Relaxed structures: P63/mmc Ti(0001) on P63/mmc AgAlO2(11-20)

8 cells of Ti(0001) on 1 of AgAlO2(11-20), with [1-100] along [1-100]; the film is strained by +4.3% and −2.1% in the plane and −1.0% along its normal. The learned potential PET-MAD placed the film on the substrate, for up to three pairs of terminations. DFT then relaxed up to 6 Å on each side of the interface, with the rest of the substrate held and the rest of the film rigid, and the same atoms of each slab alone.

The interface (26 Ag, 26 Al, 52 O and 40 Ti atoms), relaxed in r2SCAN+rVV10:
144
Lattice="4.9696 0 0 0 12.2236 0 0 0 43.2" pbc="T T F"
Ag 3.475 3.053 7.191
Ag 1.503 9.163 7.193
O 3.514 0.934 7.254
O 3.511 5.17 7.258
O 1.46 7.045 7.254
O 1.459 11.281 7.261
Al 0.001 6.108 7.556
Al 0.001 12.221 7.557
Al 2.485 6.11 8.612
Al 2.485 12.222 8.611
Ag 0.902 3.055 8.688
Ag 4.072 9.167 8.688
O 0.892 0.98 8.775
O 0.891 5.129 8.775
O 4.079 7.09 8.774
O 4.079 11.242 8.776
Ag 3.35 3.056 10.139
Ag 1.623 9.167 10.138
Al 4.969 0 10.232
O 3.331 0.947 10.156
O 3.33 5.163 10.158
Al 4.969 6.112 10.232
O 1.64 7.058 10.156
O 1.639 11.276 10.157
Al 2.484 0.001 11.585
O 0.833 0.955 11.621
Ag 0.843 3.057 11.594
O 0.832 5.155 11.621
Al 2.485 6.112 11.585
O 4.137 7.067 11.621
Ag 4.129 9.168 11.593
O 4.136 11.268 11.621
Al 0 0 13.04
O 3.313 0.954 13.04
Ag 3.313 3.056 13.04
O 3.313 5.158 13.04
Al 0 6.112 13.04
O 1.657 7.065 13.04
Ag 1.657 9.168 13.04
O 1.657 11.27 13.04
Al 2.485 0 14.475
O 0.828 0.954 14.475
Ag 0.828 3.056 14.475
O 0.828 5.158 14.475
Al 2.485 6.112 14.475
O 4.141 7.065 14.475
Ag 4.141 9.168 14.475
O 4.141 11.27 14.475
Al 0 0 15.909
O 3.313 0.954 15.909
Ag 3.313 3.056 15.909
O 3.313 5.158 15.909
Al 0 6.112 15.909
O 1.657 7.065 15.909
Ag 1.657 9.168 15.909
O 1.657 11.27 15.909
Al 2.485 0 17.344
O 0.828 0.954 17.344
Ag 0.828 3.056 17.344
O 0.828 5.158 17.344
Al 2.485 6.112 17.344
O 4.141 7.065 17.344
Ag 4.141 9.168 17.344
O 4.141 11.27 17.344
Al 0 0 18.778
O 3.313 0.954 18.778
Ag 3.313 3.056 18.778
O 3.313 5.158 18.778
Al 0 6.112 18.778
O 1.657 7.065 18.778
Ag 1.657 9.168 18.778
O 1.657 11.27 18.778
Al 2.492 6.098 20.144
Al 2.473 0.032 20.188
O 0.816 0.964 20.185
O 0.843 5.154 20.234
O 4.127 11.279 20.236
O 4.141 7.079 20.265
Ag 4.148 9.192 20.298
Ag 0.836 3.047 20.354
O 3.351 5.105 21.531
Al 4.931 0.11 21.639
O 3.283 1.019 21.558
Al 0.001 6.053 21.634
O 1.628 7.079 21.638
O 1.613 11.282 21.658
Ag 1.667 9.197 21.767
Ag 3.3 3.058 22.509
Al 2.484 6.005 22.793
Al 2.453 0.08 22.933
O 0.884 1.107 22.983
O 0.972 5.216 23.167
O 4.095 11.546 23.178
O 3.975 6.659 23.412
Al 0.133 0.159 24.387
Ag 1.208 9.424 24.5
Al 4.969 5.697 24.587
O 1.808 11.73 24.593
Ag 1.151 3.17 24.674
Ag 3.7 8.571 24.778
Ag 3.608 2.207 25.025
O 1.053 6.593 25.78
O 3.732 5.368 25.872
O 4.309 11.565 25.907
Ti 2.214 11.541 26.455
Ti 2.007 5.274 26.938
Ti 1.876 8.23 26.88
Ti 4.46 3.807 27.012
Ti 4.545 9.917 26.983
Ti 4.427 6.823 27.108
Ti 1.92 2.192 27.17
Ti 4.556 0.739 27.272
Ti 2.708 9.89 29.067
Ti 2.636 0.6 29.232
Ti 2.748 3.823 29.231
Ti 0.242 5.281 29.231
Ti 2.642 6.843 29.219
Ti 0.218 8.377 29.249
Ti 0.182 2.346 29.334
Ti 0.293 11.316 29.286
Ti 4.492 0.725 31.527
Ti 2.008 2.253 31.527
Ti 4.492 3.781 31.527
Ti 2.008 5.309 31.527
Ti 4.492 6.837 31.527
Ti 2.008 8.365 31.527
Ti 4.492 9.893 31.527
Ti 2.008 11.421 31.527
Ti 2.722 0.72 33.86
Ti 0.237 2.248 33.86
Ti 2.722 3.776 33.86
Ti 0.237 5.304 33.86
Ti 2.722 6.832 33.86
Ti 0.237 8.36 33.86
Ti 2.722 9.888 33.86
Ti 0.237 11.416 33.86
Ti 4.46 0.721 36.013
Ti 1.975 2.249 36.013
Ti 4.46 3.777 36.013
Ti 1.975 5.305 36.013
Ti 4.46 6.833 36.013
Ti 1.975 8.361 36.013
Ti 4.46 9.889 36.013
Ti 1.975 11.417 36.013

The slab of P63/mmc AgAlO2(11-20) alone (26 Ag, 26 Al and 52 O atoms), relaxed in r2SCAN+rVV10:
104
Lattice="4.9696 0 0 0 12.2236 0 0 0 30.72" pbc="T T F"
Ag 3.475 3.053 6.641
Ag 1.503 9.163 6.643
O 3.514 0.934 6.704
O 3.511 5.17 6.708
O 1.46 7.045 6.705
O 1.459 11.281 6.711
Al 0.001 6.108 7.006
Al 0.001 12.221 7.007
Ag 0.902 3.055 8.139
Al 2.485 6.11 8.062
Ag 4.072 9.167 8.138
Al 2.485 12.222 8.061
O 0.892 0.98 8.225
O 0.891 5.129 8.226
O 4.079 7.09 8.224
O 4.079 11.242 8.226
O 3.331 0.947 9.606
Ag 3.35 3.056 9.589
O 3.33 5.163 9.608
O 1.64 7.058 9.606
Ag 1.623 9.167 9.588
O 1.639 11.276 9.607
Al 4.969 0 9.682
Al 4.969 6.112 9.682
Al 2.484 0.001 11.035
Ag 0.843 3.057 11.044
Al 2.485 6.112 11.036
Ag 4.129 9.168 11.043
O 0.833 0.955 11.071
O 0.832 5.155 11.071
O 4.137 7.067 11.071
O 4.136 11.268 11.072
Al 0 0 12.49
O 3.313 0.954 12.49
Ag 3.313 3.056 12.49
O 3.313 5.158 12.49
Al 0 6.112 12.49
O 1.657 7.065 12.49
Ag 1.657 9.168 12.49
O 1.657 11.27 12.49
Al 2.485 0 13.925
O 0.828 0.954 13.925
Ag 0.828 3.056 13.925
O 0.828 5.158 13.925
Al 2.485 6.112 13.925
O 4.141 7.065 13.925
Ag 4.141 9.168 13.925
O 4.141 11.27 13.925
Al 0 0 15.359
O 3.313 0.954 15.359
Ag 3.313 3.056 15.359
O 3.313 5.158 15.359
Al 0 6.112 15.359
O 1.657 7.065 15.359
Ag 1.657 9.168 15.359
O 1.657 11.27 15.359
Al 2.485 0 16.794
O 0.828 0.954 16.794
Ag 0.828 3.056 16.794
O 0.828 5.158 16.794
Al 2.485 6.112 16.794
O 4.141 7.065 16.794
Ag 4.141 9.168 16.794
O 4.141 11.27 16.794
Al 0 0 18.229
O 3.313 0.954 18.229
Ag 3.313 3.056 18.229
O 3.313 5.158 18.229
Al 0 6.112 18.229
O 1.657 7.065 18.229
Ag 1.657 9.168 18.229
O 1.657 11.27 18.229
Al 2.485 0 19.681
O 0.834 0.955 19.654
Ag 0.841 3.056 19.673
O 0.834 5.157 19.655
Al 2.485 6.112 19.681
O 4.136 7.067 19.654
Ag 4.128 9.168 19.673
O 4.136 11.269 19.655
Al 0 0.001 21.04
Al 0 6.113 21.04
O 3.329 0.951 21.12
Ag 3.347 3.057 21.136
O 3.328 5.163 21.121
O 1.641 7.062 21.12
Ag 1.623 9.168 21.136
O 1.641 11.275 21.12
O 0.888 0.984 22.495
O 0.887 5.131 22.496
O 4.082 7.096 22.495
O 4.083 11.243 22.496
Ag 0.894 3.058 22.582
Ag 4.077 9.169 22.582
Al 2.485 0.002 22.653
Al 2.485 6.114 22.654
Al 0 0.002 23.716
Al 0 6.114 23.716
O 3.511 0.937 24.016
O 3.51 5.18 24.016
O 1.459 7.049 24.016
O 1.459 11.291 24.016
Ag 3.453 3.058 24.078
Ag 1.518 9.17 24.078

The strained slab of P63/mmc Ti(0001) alone (40 Ti atoms), relaxed in r2SCAN+rVV10:
40
Lattice="4.9696 0 0 0 12.2236 0 0 0 22.4" pbc="T T F"
Ti 4.534 0.743 6.748
Ti 2.047 2.268 6.749
Ti 4.532 3.796 6.743
Ti 4.534 6.849 6.746
Ti 2.048 8.381 6.747
Ti 2.047 11.434 6.743
Ti 2.048 5.323 6.751
Ti 4.534 9.907 6.754
Ti 2.756 0.737 8.869
Ti 0.271 2.271 8.871
Ti 2.76 3.794 8.871
Ti 0.27 5.321 8.87
Ti 2.758 6.854 8.87
Ti 0.272 8.375 8.872
Ti 2.752 9.91 8.871
Ti 0.275 11.439 8.871
Ti 4.552 0.74 11.202
Ti 2.067 2.268 11.202
Ti 4.552 3.796 11.202
Ti 2.067 5.324 11.202
Ti 4.552 6.852 11.202
Ti 2.067 8.38 11.202
Ti 4.552 9.908 11.202
Ti 2.067 11.436 11.202
Ti 2.781 0.735 13.535
Ti 0.297 2.263 13.535
Ti 2.781 3.791 13.535
Ti 0.297 5.319 13.535
Ti 2.781 6.847 13.535
Ti 0.297 8.375 13.535
Ti 2.781 9.903 13.535
Ti 0.297 11.431 13.535
Ti 4.52 0.736 15.688
Ti 2.035 2.264 15.688
Ti 4.52 3.792 15.688
Ti 2.035 5.32 15.688
Ti 4.52 6.848 15.688
Ti 2.035 8.376 15.688
Ti 4.52 9.904 15.688
Ti 2.035 11.432 15.688
